Relaxed structures from a DFT study of Si on Ni's site in NiAl (Pm-3m)

They can include metastable forms and reference structures, such as a clean host or a free molecule. Learned potentials proposed many of the starting structures, and made any amorphous part.

A periodic cell (Al64Ni63Si), relaxed in PBEsol:
128
Lattice="11.4477 0 0 0 11.4477 0 0 0 11.4477" pbc="T T T"
Si 0.017 0.013 0.004
Ni 5.727 0 -0.001
Ni 0 2.805 0
Ni 5.724 2.857 -0.001
Ni 0 5.725 0
Ni 2.859 5.724 -0.001
Ni 5.724 5.724 -0.001
Ni 8.59 5.723 -0.001
Ni 0.001 8.618 0
Ni 2.857 8.586 0
Ni 5.724 8.591 -0.001
Al 4.292 1.423 1.422
Al 7.153 1.426 1.425
Al 1.425 4.293 1.424
Al 4.293 4.292 1.427
Al 7.156 4.292 1.426
Al 10.024 4.292 1.423
Al 1.426 7.151 1.426
Al 4.293 7.156 1.427
Al 7.157 7.156 1.426
Al 10.022 7.152 1.425
Al 4.291 10.024 1.422
Al 7.155 10.022 1.424
Al 1.485 1.486 1.485
Al 9.966 1.478 1.477
Al 1.478 9.964 1.48
Al 9.974 9.973 1.471
Ni 0.001 0.002 2.808
Ni 2.859 0 2.861
Ni 5.724 -0.001 2.855
Ni 0.001 2.859 2.859
Ni 2.887 2.887 2.886
Ni 5.723 2.861 2.861
Ni 8.564 2.884 2.884
Ni 0 5.723 2.858
Ni 2.863 5.723 2.862
Ni 5.726 5.725 2.853
Ni 8.586 5.723 2.86
Ni 2.885 8.563 2.883
Ni 5.724 8.587 2.859
Ni 8.567 8.566 2.88
Ni 11.446 8.586 2.857
Ni 8.59 11.446 2.856
Al 1.425 1.425 4.294
Al 4.293 1.427 4.291
Al 7.156 1.426 4.291
Al 10.024 1.424 4.292
Al 1.428 4.293 4.292
Al 4.302 4.301 4.3
Al 7.148 4.3 4.299
Al 10.02 4.292 4.292
Al 4.301 7.148 4.299
Al 7.15 7.15 4.298
Al 1.428 7.156 4.291
Al 10.02 7.156 4.291
Al 1.424 10.022 4.292
Al 4.293 10.02 4.291
Al 7.157 10.02 4.291
Al 10.025 10.024 4.291
Ni 0 -0.001 5.725
Ni 2.858 -0.001 5.723
Ni 5.724 -0.001 5.722
Ni 8.591 -0.001 5.723
Ni 0 2.858 5.723
Ni 2.863 2.862 5.723
Ni 5.725 2.853 5.723
Ni 8.586 2.86 5.723
Ni -0.001 5.724 5.723
Ni 2.855 5.725 5.723
Ni 5.727 5.726 5.723
Ni 8.592 5.725 5.723
Ni 0 8.59 5.723
Ni 2.861 8.586 5.722
Ni 5.725 8.594 5.723
Ni 8.588 8.588 5.723
Al 4.302 4.301 7.146
Al 7.148 4.3 7.147
Al 4.301 7.149 7.147
Al 7.15 7.15 7.148
Al 1.426 1.426 7.152
Al 4.293 1.427 7.155
Al 7.156 1.426 7.155
Al 10.023 1.425 7.153
Al 1.428 4.292 7.154
Al 10.02 4.292 7.154
Al 1.428 7.156 7.155
Al 10.02 7.156 7.155
Al 1.425 10.022 7.153
Al 4.293 10.02 7.155
Al 7.156 10.02 7.155
Al 10.024 10.022 7.154
Ni 0.001 0.001 8.629
Ni 5.724 -0.001 8.591
Ni -0.001 2.859 8.586
Ni 2.887 2.886 8.562
Ni 5.723 2.86 8.585
Ni 8.565 2.884 8.563
Ni 0 5.723 8.588
Ni 2.862 5.724 8.584
Ni 5.725 5.725 8.592
Ni 8.587 5.724 8.586
Ni 0 8.588 8.589
Ni 2.884 8.564 8.564
Ni 5.724 8.587 8.587
Ni 8.567 8.566 8.567
Ni 2.858 11.445 8.586
Ni 8.591 11.446 8.59
Al 4.292 1.423 10.023
Al 7.153 1.425 10.02
Al 1.482 1.483 9.961
Al 9.969 1.476 9.969
Al 1.424 4.294 10.022
Al 4.293 4.293 10.018
Al 7.156 4.292 10.019
Al 10.024 4.292 10.023
Al 1.426 7.152 10.021
Al 4.293 7.156 10.019
Al 7.156 7.156 10.02
Al 10.022 7.153 10.021
Al 1.475 9.966 9.968
Al 4.291 10.024 10.024
Al 7.155 10.022 10.022
Al 9.977 9.975 9.976
Ni 2.797 0.001 11.446
Ni 8.622 0.001 11.446
Ni 2.861 2.86 11.443
Ni 8.588 2.857 11.446
Ni 8.592 8.59 11.446
